Relaxed structures from a DFT study of an O vacancy near the interface of Al2O3 on GaN(0001)

They can include metastable forms and reference structures, such as a clean host or a free molecule. Learned potentials proposed many of the starting structures, and made any amorphous part.

A periodic cell (Al52Ga75H4N75O78, charge +2), relaxed in HSE06:
284
Lattice="11.4785 0 0 -0.4415 11.47 0 -0.3313 -0.3754 23.6772" pbc="T T T"
N 7.847 5.499 0.043
N 0.79 10.094 0.05
N 8.732 2.455 0.126
N 2.521 4.021 0.078
N 10.946 4.792 0.108
N 6.527 0.172 0.244
N 0.326 1.693 0.201
N 4.734 6.272 0.168
N 6.948 8.557 0.156
N 3.887 9.363 0.186
N 1.668 7.071 0.269
N 10.032 7.839 0.312
N 9.146 10.893 0.302
Ga 5.149 1.489 0.675
Ga 2.146 2.208 0.695
Ga 7.346 3.741 0.677
Ga 2.537 10.633 0.748
Ga 10.466 3.019 0.769
Ga 4.302 4.477 0.754
Ga 1.208 5.249 0.799
Ga 9.566 6.003 0.798
Ga 6.541 6.751 0.773
Ga 3.465 7.574 0.826
Ga 0.329 8.364 0.848
Ga 5.65 9.828 0.829
Ga 10.958 11.344 0.808
Ga 8.287 0.732 0.863
Ga 8.667 9.086 0.894
N 5.163 1.445 2.67
N 2.09 2.207 2.672
N 10.479 2.98 2.726
N 7.374 3.734 2.682
N 4.285 4.497 2.722
N 1.201 5.268 2.749
N 6.505 6.789 2.741
N 2.521 10.624 2.717
N 8.266 0.694 2.793
N 9.586 6.018 2.757
N 3.414 7.565 2.771
N 0.327 8.334 2.787
N 8.696 9.092 2.819
N 5.623 9.854 2.772
N 10.932 11.378 2.752
Ga 3.407 0.941 3.334
Ga 5.618 3.22 3.328
Ga 6.483 0.185 3.366
Ga 0.329 1.704 3.354
Ga 8.704 2.491 3.367
Ga 2.522 3.981 3.351
Ga 10.913 4.755 3.386
Ga 7.816 5.503 3.363
Ga 4.739 6.277 3.365
Ga 1.647 7.045 3.396
Ga 10.028 7.803 3.395
Ga 6.931 8.568 3.409
Ga 3.846 9.359 3.377
Ga 0.773 10.117 3.402
Ga 9.156 10.882 3.401
N 6.485 0.174 5.327
N 3.387 0.935 5.302
N 0.309 1.694 5.32
N 8.705 2.476 5.332
N 5.61 3.224 5.298
N 2.502 3.983 5.319
N 10.899 4.753 5.35
N 7.809 5.521 5.329
N 4.723 6.291 5.338
N 3.835 9.354 5.346
N 1.627 7.042 5.36
N 10.016 7.804 5.359
N 6.932 8.581 5.364
N 0.75 10.106 5.352
N 9.151 10.871 5.357
Ga 8.261 0.683 5.942
Ga 5.149 1.446 5.928
Ga 7.37 3.741 5.949
Ga 4.274 4.49 5.913
Ga 11.355 -0.083 5.984
Ga 2.065 2.201 5.958
Ga 10.473 2.966 5.974
Ga 1.182 5.252 5.974
Ga 9.568 6.021 5.979
Ga 6.496 6.795 5.962
Ga 3.392 7.566 5.951
Ga 0.297 8.324 5.974
Ga 8.703 9.088 5.989
Ga 5.609 9.861 5.959
Ga 2.506 10.632 5.963
N 11.361 -0.099 7.949
N 8.265 0.672 7.898
N 5.131 1.442 7.883
N 2.05 2.2 7.926
N 10.476 2.956 7.946
N 7.364 3.747 7.915
N 4.26 4.495 7.873
N 6.485 6.813 7.938
N 3.37 7.573 7.943
N 0.279 8.316 7.939
N 5.605 9.862 7.934
N 2.484 10.628 7.928
N 1.159 5.247 7.96
N 9.544 6.017 7.952
N 8.7 9.083 7.968
Ga 6.489 0.207 8.499
Ga 8.693 2.455 8.52
Ga 5.59 3.221 8.483
Ga 2.513 3.97 8.536
Ga 4.714 6.268 8.452
Ga 1.581 7.041 8.519
Ga 3.825 9.388 8.5
Ga 3.372 0.939 8.556
Ga 0.306 1.668 8.609
Ga 10.85 4.745 8.591
Ga 7.78 5.525 8.589
Ga 10.011 7.784 8.598
Ga 6.931 8.596 8.572
Ga 0.736 10.08 8.606
Ga 9.154 10.884 8.569
N 6.473 0.25 10.434
N 5.578 3.235 10.423
N 4.67 6.288 10.424
N 3.353 0.934 10.521
N 8.686 2.464 10.456
N 2.537 3.971 10.508
N 1.602 7.027 10.538
N 3.811 9.383 10.505
N 9.178 10.887 10.526
N 0.302 1.639 10.612
N 10.811 4.758 10.588
N 7.69 5.553 10.598
N 10.013 7.747 10.568
N 6.925 8.635 10.602
N 0.748 10.01 10.581
Ga 3.371 7.588 10.762
Ga 1.17 5.216 11.045
Ga 5.583 9.977 11.04
Ga 5.128 1.485 11.066
Ga 10.419 2.922 11.113
Ga 7.332 3.699 11.066
Ga 4.309 4.504 11.063
Ga 6.348 6.872 11.136
Ga 8.759 9.122 11.109
Ga 8.246 0.683 11.151
Ga 2.062 2.213 11.204
Ga 2.467 10.632 11.189
Ga -0.105 -0.179 11.286
Ga 9.446 6.028 11.285
Ga 0.28 8.238 11.288
H 8.268 0.622 12.691
O 4.89 1.7 12.937
O 7.289 3.253 12.87
O 4.938 4.701 12.871
O 1.159 5.073 12.864
O 5.431 7.423 12.882
O 9.154 9.043 12.94
O 5.324 10.344 12.852
O 10.35 2.949 13.034
O 2.547 10.913 13.042
O 1.8 2.482 13.06
O -0.222 10.807 13.104
O 8.828 6.183 13.164
O 0.261 7.891 13.194
Al 0.418 3.659 13.721
Al 4.552 0.028 13.768
Al 5.615 3.186 13.755
Al 4.527 6.156 13.811
Al 8.715 2.836 13.865
Al 8.496 7.756 13.86
Al 5.481 8.932 13.859
Al 1.015 6.435 14.048
Al 10.738 9.3 14.075
O 2.856 6.58 14.172
Al 1.185 11.237 14.285
Al 2.722 2.508 14.591
O -0.408 5.098 14.618
O 7.053 8.546 14.736
O 8.674 1.283 14.76
O 4.121 3.54 14.944
Al 9.372 5.641 14.986
O 4.345 9.414 15.018
O 5.584 0.472 15.106
O 3.123 0.822 15.09
O 9.734 7.61 15.124
O 0.485 0.853 15.21
O 8.893 3.959 15.16
O 0.781 9.716 15.211
O 6.622 2.939 15.255
O 9.52 10.255 15.256
Al 10.206 0.532 15.373
O 1.271 3.29 15.367
O 4.964 6.487 15.49
Al 7.08 1.163 15.652
O 7.606 5.936 15.773
O 1.164 6.361 15.926
Al 8.041 9.636 15.975
Al 2.968 6.58 16.053
Al 6.501 7.245 16.232
Al 7.454 4.181 16.319
Al 0.148 4.965 16.359
Al 4.582 0.889 16.563
O 7.274 11.049 16.578
Al 0.624 2.025 16.697
Al 4.39 3.999 16.676
Al 4.132 9.231 16.707
O 10.341 1.518 16.82
O 2.675 8.216 16.779
Al 1.091 9.113 16.834
O 10.053 5.784 16.863
Al 9.682 7.522 17.034
O 8.023 8.234 17.026
O 6.232 1.444 17.269
O 3.856 2.398 17.27
O 3.232 5.243 17.272
O 5.958 4.479 17.398
O 5.402 8.139 17.39
O -0.579 8.769 17.403
O 0.116 3.63 17.529
O 4 10.811 17.497
O 8.569 3.852 17.756
Al 7.193 0.328 18.122
O 1.557 1.397 18.093
Al 9.567 2.465 18.051
O 1.573 9.857 18.439
Al 9.111 5.318 18.717
O 8.543 1.171 18.763
O 9.681 7.123 18.918
Al 3.356 2.353 18.984
Al 10.354 9.365 19.031
Al 5.072 7.695 19.093
Al 1.583 -0.006 19.189
Al 5.9 4.636 19.228
Al 2.907 5.367 19.243
O -0.596 11.059 19.23
O 2.179 3.707 19.314
O 4.634 6.015 19.343
O 1.597 6.656 19.301
O 8.73 10.082 19.303
O 5.945 10.76 19.279
Al 0.353 3.499 19.391
O 3.736 8.825 19.41
Al 4.118 10.665 19.409
O 10.611 2.209 19.48
O 10.7 4.931 19.538
O 3.411 0.62 19.605
Al 1.92 8.448 19.619
Al 9.913 0.523 19.698
O 4.845 3.252 19.684
O 7.558 5.181 19.709
Al -0.231 6.667 19.826
Al 7.172 9.648 19.869
O 6.514 8.075 19.951
O 0.08 8.503 20.048
O 1.582 -0.29 21.115
O 0.564 3.631 21.303
O 3.023 5.188 21.26
O 3.96 10.619 21.331
O 9.344 0.627 21.412
O 6.736 2.087 21.364
O 2.017 8.631 21.44
O 3.403 2.303 21.548
O 5.794 4.792 21.509
Al 5.245 2.943 21.567
O 8.962 3.849 21.593
O 10.783 6.348 21.566
O 7.286 9.739 21.631
Al 3.153 0.471 21.685
Al 7.604 5.129 21.655
O 8.028 6.919 21.736
O 4.819 7.647 21.724
O 10.049 9.274 21.769
Al 0.472 9.596 21.78
Al 8.346 2.135 21.92
Al 2.254 3.683 21.86
Al 10.613 4.525 21.884
Al 6.633 8.063 21.9
Al 4.455 5.903 21.981
Al 3.639 8.995 22.008
Al 9.625 7.54 22.168
Al 8.783 10.481 22.165
H 6.235 -0.231 22.902
H -0.032 1.298 22.859
H 1.331 6.724 22.928
N 3.081 0.519 23.654
N 5.251 2.873 23.658

A periodic cell (Al52Ga75H4N75O78, charge +1, net moment 1 μB), relaxed in HSE06:
284
Lattice="11.4785 0 0 -0.4415 11.47 0 -0.3313 -0.3754 23.6772" pbc="T T T"
N 7.858 5.501 0.039
N 0.795 10.094 0.043
N 8.737 2.46 0.121
N 2.523 4.008 0.086
N 10.955 4.788 0.133
N 6.536 0.176 0.243
N 0.335 1.692 0.204
N 4.749 6.269 0.167
N 6.959 8.56 0.155
N 3.902 9.367 0.191
N 1.681 7.065 0.26
N 10.044 7.837 0.288
N 9.156 10.895 0.285
Ga 5.159 1.489 0.683
Ga 2.156 2.198 0.712
Ga 7.351 3.742 0.681
Ga 10.472 3.011 0.781
Ga 4.311 4.472 0.754
Ga 1.224 5.246 0.812
Ga 9.573 6.009 0.804
Ga 6.554 6.755 0.775
Ga 3.479 7.575 0.823
Ga 0.34 8.362 0.837
Ga 5.665 9.832 0.835
Ga 2.545 10.631 0.752
Ga 10.965 11.342 0.808
Ga 8.297 0.733 0.859
Ga 8.683 9.089 0.885
N 5.178 1.447 2.674
N 2.107 2.205 2.683
N 10.493 2.975 2.731
N 7.388 3.733 2.682
N 4.301 4.494 2.718
N 6.523 6.791 2.736
N 2.535 10.625 2.716
N 10.946 11.377 2.749
N 8.28 0.695 2.786
N 1.221 5.265 2.752
N 9.603 6.019 2.754
N 3.431 7.566 2.76
N 0.346 8.334 2.772
N 8.714 9.094 2.809
N 5.64 9.858 2.77
Ga 5.632 3.219 3.341
Ga 6.499 0.188 3.375
Ga 3.426 0.938 3.351
Ga 0.346 1.7 3.364
Ga 8.716 2.487 3.378
Ga 2.544 3.979 3.367
Ga 10.932 4.754 3.389
Ga 7.832 5.502 3.366
Ga 4.756 6.275 3.363
Ga 1.665 7.047 3.395
Ga 10.049 7.806 3.391
Ga 6.948 8.572 3.411
Ga 3.862 9.359 3.379
Ga 0.789 10.115 3.406
Ga 9.17 10.886 3.404
N 6.503 0.181 5.328
N 3.414 0.934 5.314
N 0.336 1.693 5.324
N 8.723 2.469 5.338
N 5.63 3.224 5.306
N 2.531 3.983 5.329
N 10.928 4.75 5.343
N 7.833 5.517 5.323
N 4.747 6.289 5.319
N 1.651 7.042 5.344
N 10.046 7.807 5.343
N 3.855 9.356 5.333
N 6.95 8.589 5.358
N 0.773 10.105 5.35
N 9.167 10.881 5.353
Ga 4.305 4.501 5.936
Ga 11.375 -0.087 5.988
Ga 8.27 0.679 5.971
Ga 5.175 1.447 5.958
Ga 2.093 2.199 5.975
Ga 10.494 2.963 5.975
Ga 7.391 3.738 5.961
Ga 1.21 5.259 5.982
Ga 9.596 6.023 5.967
Ga 6.515 6.796 5.958
Ga 3.418 7.566 5.951
Ga 0.329 8.32 5.983
Ga 8.73 9.091 5.977
Ga 5.62 9.871 5.972
Ga 2.532 10.626 5.979
N -0.097 -0.102 7.945
N 8.264 0.665 7.932
N 5.159 1.449 7.913
N 2.084 2.195 7.942
N 10.5 2.952 7.938
N 7.392 3.738 7.92
N 4.303 4.514 7.889
N 9.588 6.017 7.922
N 6.518 6.816 7.91
N 3.405 7.57 7.902
N 0.325 8.309 7.938
N 8.742 9.088 7.93
N 5.609 9.884 7.929
N 2.517 10.623 7.935
N 1.198 5.255 7.956
Ga 8.723 2.449 8.535
Ga 5.615 3.229 8.517
Ga 2.554 3.98 8.531
Ga 4.744 6.311 8.499
Ga 6.958 8.618 8.523
Ga 3.841 9.35 8.55
Ga 6.485 0.202 8.586
Ga 3.409 0.924 8.582
Ga 0.326 1.663 8.606
Ga 10.889 4.747 8.574
Ga 7.822 5.531 8.558
Ga 1.655 7.052 8.563
Ga 10.045 7.787 8.58
Ga 0.768 10.078 8.603
Ga 9.172 10.876 8.575
N 4.752 6.341 10.441
N 8.729 2.45 10.476
N 5.609 3.245 10.465
N 2.588 3.979 10.495
N 7.787 5.536 10.53
N 1.656 7.02 10.543
N 10.041 7.752 10.538
N 6.964 8.671 10.461
N 3.824 9.353 10.501
N 9.189 10.884 10.526
N 6.441 0.256 10.565
N 3.38 0.917 10.554
N 0.318 1.625 10.6
N 10.86 4.741 10.559
N 0.776 10.012 10.57
Ga 7.389 3.715 11.027
Ga 1.208 5.212 11.003
Ga 2.086 2.211 11.144
Ga 10.468 2.925 11.127
Ga 4.357 4.571 11.059
Ga 6.489 6.879 11.078
Ga 8.752 9.108 11.09
Ga 5.596 9.907 11.08
Ga 8.263 0.672 11.178
Ga 5.086 1.539 11.206
Ga 3.431 7.567 11.161
Ga 0.312 8.23 11.239
Ga 2.51 10.594 11.198
Ga 9.518 6.019 11.263
Ga -0.535 11.265 11.277
H 8.334 0.643 12.72
O 1.146 5.009 12.843
O 6.555 7.42 12.849
O 7.356 3.316 12.86
O 4.893 4.833 12.872
O 9.06 8.957 12.923
O 5.254 9.932 12.902
O 1.846 2.421 12.979
O 4.622 2.111 13.053
O 10.441 2.988 13.076
O 9.018 6.124 13.133
O -0.269 10.697 13.077
O 2.534 10.803 13.088
O 0.215 7.835 13.155
Al 5.721 3.369 13.7
Al 8.155 7.657 13.665
Al 0.581 3.545 13.773
Al 8.793 2.886 13.863
Al 0.849 6.366 13.924
Al 5.425 8.431 13.922
Al 4.101 10.859 14.003
Al 10.563 9.189 14.058
Al 4.08 5.652 14.22
Al 3.022 2.374 14.329
Al 1.104 11.114 14.263
O 2.463 6.27 14.737
O 8.687 1.342 14.761
O -0.271 5.224 14.826
Al 9.347 5.732 14.915
O 6.992 8.626 14.887
O 5.601 0.433 14.961
O 4.117 3.939 14.993
O 5.074 6.884 14.97
O 4.244 9.377 15.007
O 3.17 0.741 15.146
O 9.623 7.627 15.1
O 0.468 0.783 15.156
O 6.599 2.985 15.235
O 8.945 4.02 15.153
O 0.707 9.616 15.216
O 9.469 10.255 15.212
O 1.502 3.109 15.285
Al 10.192 0.509 15.367
Al 7.061 1.159 15.573
O 7.5 5.935 15.647
Al 8.016 9.635 15.965
Al 6.526 7.317 16.162
Al 7.46 4.218 16.292
Al 4.558 0.842 16.473
Al 2.395 6.537 16.513
Al 0.715 2.01 16.587
Al -0.155 5.1 16.63
O 7.294 11.085 16.555
Al 4.064 9.16 16.712
O 10.398 1.486 16.806
Al 4.356 4.019 16.779
O 9.716 5.816 16.925
O 0.713 6.569 16.851
O 2.573 8.244 16.857
Al 0.953 9.101 16.88
Al 9.625 7.597 17.049
O 7.97 8.259 17.094
O 6.187 1.423 17.179
O 3.859 2.392 17.213
O 5.315 8.016 17.344
O 5.938 4.553 17.398
O 3.222 5.27 17.41
O 10.742 8.928 17.428
O 0.086 3.587 17.458
O 4.005 10.772 17.455
O 8.526 3.812 17.753
Al 9.588 2.455 17.996
Al 7.179 0.358 18.069
O 1.577 1.414 18.092
O 1.539 9.868 18.458
O 8.531 1.187 18.726
Al 9.067 5.347 18.694
Al 3.288 2.317 18.909
O 9.697 7.193 18.968
Al 5.069 7.683 19.082
Al 10.296 9.359 19.111
Al 1.557 -0.002 19.198
Al 5.895 4.644 19.244
O 5.929 10.804 19.248
O 2.153 3.69 19.326
O -0.614 11.066 19.297
Al 0.335 3.496 19.36
O 10.732 4.969 19.395
Al 2.927 5.336 19.394
O 4.645 6.019 19.432
O 1.67 6.658 19.444
O 3.746 8.835 19.39
O 8.699 10.136 19.365
Al 4.111 10.673 19.372
O 10.591 2.223 19.467
O 3.409 0.616 19.586
O 4.797 3.271 19.649
Al 1.936 8.465 19.639
Al 9.88 0.536 19.688
O 7.553 5.196 19.71
Al -0.203 6.673 19.805
O 6.498 8.113 19.938
Al 7.131 9.696 19.877
O 0.104 8.508 20.062
O 1.591 -0.272 21.129
O 6.735 2.11 21.341
O 0.547 3.649 21.294
O 3.045 5.141 21.305
O 3.977 10.627 21.32
O 9.326 0.647 21.411
O 5.805 4.777 21.506
O 10.765 6.313 21.537
O 2.037 8.664 21.456
O 3.408 2.29 21.564
Al 5.232 2.94 21.557
O 8.973 3.86 21.588
O 7.255 9.763 21.641
Al 3.166 0.466 21.69
Al 7.61 5.133 21.66
O 8.017 6.928 21.726
O 4.825 7.652 21.734
O 10.039 9.273 21.743
Al 0.482 9.608 21.775
Al 8.342 2.146 21.915
Al 2.239 3.647 21.877
Al 10.615 4.519 21.933
Al 6.631 8.078 21.898
Al 4.479 5.902 21.984
Al 3.658 9.012 22.017
Al 9.628 7.532 22.141
Al 8.775 10.489 22.144
H 6.242 -0.231 22.901
H -0.019 1.296 22.863
H 1.347 6.713 22.919
N 3.091 0.515 23.66
N 5.259 2.87 23.655

A periodic cell (Al52Ga75H4N75O78), relaxed in HSE06:
284
Lattice="11.4785 0 0 -0.4415 11.47 0 -0.3313 -0.3754 23.6772" pbc="T T T"
N 7.857 5.499 0.04
N 0.791 10.087 0.039
N 8.737 2.458 0.119
N 2.523 4.007 0.074
N 10.952 4.785 0.125
N 6.535 0.172 0.237
N 0.333 1.688 0.198
N 4.742 6.268 0.176
N 6.957 8.556 0.15
N 3.899 9.364 0.186
N 1.678 7.063 0.258
N 10.039 7.833 0.293
N 9.152 10.891 0.282
Ga 5.155 1.484 0.677
Ga 2.156 2.196 0.704
Ga 7.349 3.74 0.678
Ga 2.542 10.628 0.745
Ga 10.472 3.009 0.777
Ga 4.307 4.469 0.754
Ga 1.222 5.242 0.805
Ga 9.572 6.003 0.804
Ga 6.552 6.752 0.775
Ga 3.474 7.574 0.825
Ga 0.337 8.357 0.838
Ga 5.662 9.828 0.829
Ga 10.963 11.337 0.802
Ga 8.295 0.731 0.856
Ga 8.678 9.085 0.886
N 5.18 1.441 2.667
N 2.11 2.201 2.674
N 10.498 2.971 2.726
N 7.39 3.728 2.676
N 4.302 4.489 2.714
N 1.224 5.26 2.745
N 6.526 6.787 2.733
N 2.536 10.621 2.708
N 10.951 11.372 2.743
N 8.283 0.691 2.781
N 9.608 6.013 2.753
N 3.432 7.561 2.758
N 0.349 8.329 2.771
N 8.717 9.09 2.808
N 5.642 9.853 2.764
Ga 3.427 0.933 3.349
Ga 5.634 3.214 3.337
Ga 6.502 0.182 3.373
Ga 0.35 1.696 3.362
Ga 8.721 2.484 3.374
Ga 2.545 3.974 3.367
Ga 10.938 4.749 3.392
Ga 7.835 5.498 3.364
Ga 4.758 6.271 3.362
Ga 1.668 7.041 3.398
Ga 10.053 7.801 3.393
Ga 6.95 8.567 3.411
Ga 3.863 9.355 3.377
Ga 0.793 10.11 3.408
Ga 9.175 10.882 3.401
N 6.51 0.173 5.322
N 3.418 0.925 5.308
N 0.343 1.688 5.318
N 8.733 2.466 5.328
N 5.637 3.219 5.297
N 2.536 3.977 5.324
N 10.938 4.744 5.343
N 7.841 5.511 5.316
N 4.754 6.283 5.312
N 1.659 7.034 5.342
N 10.057 7.801 5.342
N 3.86 9.348 5.324
N 9.18 10.876 5.346
N 6.958 8.583 5.352
N 0.783 10.098 5.351
Ga 4.31 4.496 5.936
Ga 11.388 -0.091 5.992
Ga 8.282 0.675 5.962
Ga 5.18 1.442 5.951
Ga 2.1 2.193 5.978
Ga 10.503 2.957 5.98
Ga 7.399 3.733 5.957
Ga 1.221 5.255 5.995
Ga 9.604 6.017 5.969
Ga 6.521 6.789 5.958
Ga 3.427 7.559 5.959
Ga 0.342 8.311 5.993
Ga 8.74 9.086 5.974
Ga 5.621 9.86 5.971
Ga 2.544 10.615 5.99
N -0.078 -0.103 7.946
N 8.286 0.663 7.912
N 5.168 1.444 7.896
N 2.093 2.187 7.937
N 10.512 2.944 7.939
N 7.404 3.734 7.908
N 4.309 4.508 7.879
N 9.598 6.012 7.918
N 6.531 6.808 7.901
N 3.42 7.558 7.899
N 0.346 8.299 7.944
N 8.76 9.086 7.922
N 5.611 9.867 7.919
N 2.536 10.603 7.942
N 1.213 5.251 7.963
Ga 6.503 0.191 8.548
Ga 8.73 2.446 8.54
Ga 5.624 3.226 8.51
Ga 2.567 3.969 8.544
Ga 4.755 6.301 8.518
Ga 6.971 8.612 8.512
Ga 3.419 0.913 8.582
Ga 0.343 1.662 8.625
Ga 10.9 4.741 8.578
Ga 7.832 5.524 8.561
Ga 1.686 7.048 8.601
Ga 10.061 7.781 8.578
Ga 3.85 9.318 8.594
Ga 0.783 10.072 8.612
Ga 9.189 10.875 8.572
N 5.62 3.239 10.441
N 4.781 6.318 10.434
N 6.987 8.675 10.442
N 6.481 0.238 10.491
N 3.395 0.903 10.536
N 8.732 2.452 10.477
N 2.598 3.963 10.504
N 7.802 5.533 10.528
N 10.057 7.75 10.53
N 3.839 9.299 10.544
N 9.214 10.889 10.519
N 0.337 1.631 10.621
N 10.866 4.736 10.552
N 1.697 7.016 10.565
N 0.788 10.01 10.575
Ga 7.381 3.714 11.049
Ga 1.221 5.211 10.996
Ga 10.467 2.924 11.14
Ga 4.374 4.556 11.072
Ga 6.503 6.887 11.062
Ga 8.772 9.113 11.076
Ga 5.609 9.915 11.052
Ga 8.27 0.666 11.166
Ga 5.143 1.5 11.155
Ga 2.119 2.198 11.184
Ga 0.338 8.219 11.228
Ga 2.535 10.578 11.2
Ga 9.529 6.019 11.255
Ga -0.514 11.267 11.287
Ga 3.489 7.505 11.382
H 8.306 0.627 12.707
O 1.082 5.013 12.829
O 6.569 7.494 12.825
O 7.305 3.356 12.87
O 4.775 4.782 12.933
O 9.083 8.989 12.912
O 5.312 10.093 12.875
O 4.811 1.857 12.959
O 1.845 2.438 13.027
O 10.396 3.002 13.085
O 9.015 6.155 13.125
O 0.206 7.854 13.144
O -0.26 10.727 13.098
O 2.526 10.834 13.075
Al 8.164 7.699 13.649
Al 4.027 6.242 13.7
Al 5.596 3.28 13.751
Al 0.525 3.573 13.772
Al 8.719 2.918 13.887
Al 0.843 6.386 13.902
Al 5.447 8.6 13.882
Al 4.117 11.063 13.941
Al 10.576 9.215 14.054
Al 1.126 11.104 14.294
Al 2.853 2.367 14.5
O 2.473 6.295 14.663
O 8.688 1.349 14.758
O -0.276 5.26 14.825
Al 9.35 5.762 14.898
O 5.059 7.035 14.9
O 7.013 8.7 14.864
O 5.596 0.496 15.047
O 4.149 3.501 14.996
O 4.256 9.524 14.952
O 9.611 7.642 15.098
O 3.13 0.705 15.164
O 0.474 0.769 15.213
O 6.685 2.986 15.221
O 8.96 4.063 15.162
O 0.698 9.588 15.215
O 9.473 10.277 15.222
O 1.384 3.133 15.332
Al 10.19 0.532 15.363
Al 7.072 1.202 15.614
O 7.488 5.975 15.658
Al 8.014 9.682 15.973
Al 6.494 7.368 16.096
Al 7.457 4.248 16.277
Al 2.466 6.531 16.423
Al 4.555 0.866 16.514
Al 0.654 2.016 16.643
Al -0.128 5.139 16.625
Al 4.074 9.21 16.637
O 7.297 11.125 16.586
Al 4.33 3.949 16.704
O 10.352 1.52 16.814
O 0.771 6.612 16.796
O 2.625 8.242 16.806
O 9.742 5.846 16.949
Al 0.957 9.007 16.861
Al 9.591 7.62 17.03
O 7.954 8.3 17.087
O 6.186 1.471 17.231
O 3.82 2.36 17.297
O 3.216 5.23 17.345
O 5.313 8.059 17.311
O 5.905 4.52 17.352
O 10.74 8.907 17.432
O 0.072 3.63 17.493
O 4.006 10.78 17.473
O 8.511 3.843 17.757
Al 9.549 2.474 18.023
Al 7.161 0.38 18.099
O 1.516 1.416 18.132
O 1.532 9.831 18.445
Al 9.058 5.369 18.697
O 8.513 1.201 18.765
Al 3.303 2.325 18.986
O 9.678 7.215 18.997
Al 5.062 7.689 19.038
Al 10.281 9.337 19.11
Al 1.544 -0.028 19.184
Al 5.883 4.64 19.18
O 2.151 3.7 19.345
O 5.919 10.804 19.264
O -0.626 11.047 19.298
Al 0.324 3.5 19.367
O 10.705 4.976 19.439
Al 2.92 5.343 19.358
O 4.636 6.018 19.377
O 1.651 6.654 19.429
O 3.74 8.821 19.411
O 8.69 10.134 19.369
Al 4.102 10.658 19.369
O 10.574 2.229 19.478
O 3.392 0.597 19.599
Al 1.931 8.456 19.64
Al 9.878 0.531 19.691
O 4.815 3.275 19.676
O 7.526 5.201 19.699
Al -0.218 6.679 19.823
O 6.48 8.105 19.926
Al 7.121 9.686 19.868
O 0.098 8.509 20.078
O 1.581 -0.292 21.127
O 0.539 3.648 21.298
O 3.043 5.154 21.293
O 3.972 10.62 21.324
O 9.327 0.642 21.416
O 6.733 2.105 21.352
O 3.395 2.289 21.537
O 5.796 4.786 21.534
O 2.032 8.646 21.46
Al 5.239 2.952 21.558
O 8.961 3.863 21.584
O 10.768 6.323 21.558
O 7.247 9.752 21.634
Al 3.156 0.456 21.675
Al 7.594 5.132 21.651
O 8.01 6.923 21.721
O 4.822 7.643 21.741
O 10.027 9.266 21.748
Al 0.474 9.592 21.77
Al 8.343 2.143 21.913
Al 2.236 3.657 21.859
Al 10.605 4.523 21.921
Al 6.622 8.07 21.891
Al 4.471 5.901 21.997
Al 3.654 9.002 22.009
Al 9.616 7.531 22.147
Al 8.765 10.482 22.14
H 6.239 -0.234 22.896
H -0.022 1.292 22.857
H 1.344 6.714 22.917
N 3.088 0.514 23.649
N 5.254 2.867 23.652
